Relaxed structures: Au5Sn with Pd on 2 of 20 Au sites and Al on 1 of 4 Sn sites

The cell and atoms relaxed within their starting symmetry. The learned potential PET-MAD chose the sites of any additives.

The crystal (AlAu18Pd2Sn3), relaxed in r2SCAN:
24
Lattice="7.6925 0.1204 -0.1348 0.866 7.6072 -0.164 3.4052 3.0439 7.2665" pbc="T T T"
Sn 8.102 4.101 0.085
Au 5.389 3.682 0.899
Au 1.935 7.477 0.861
Pd 6.922 6.357 1.094
Au 2.581 2.72 1.468
Au 4.269 5.973 2.218
Au 4.844 1.129 2.291
Au 7.56 2.187 2.274
Au 9.201 5.487 2.573
Al 7.866 7.538 3.346
Au 6.569 4.627 3.388
Au 2.997 8.256 3.365
Sn 3.97 3.456 3.779
Au 8.87 3.314 4.526
Au 5.525 7.131 4.505
Pd 6.949 9.645 4.631
Au 3.045 5.814 5.079
Au 7.888 5.878 5.556
Au 9.258 8.328 5.654
Au 4.224 9.377 5.832
Au 5.397 4.609 6.185
Au 9.81 4.263 7.041
Au 6.526 8.039 7.03
Sn 8.137 10.519 7.036
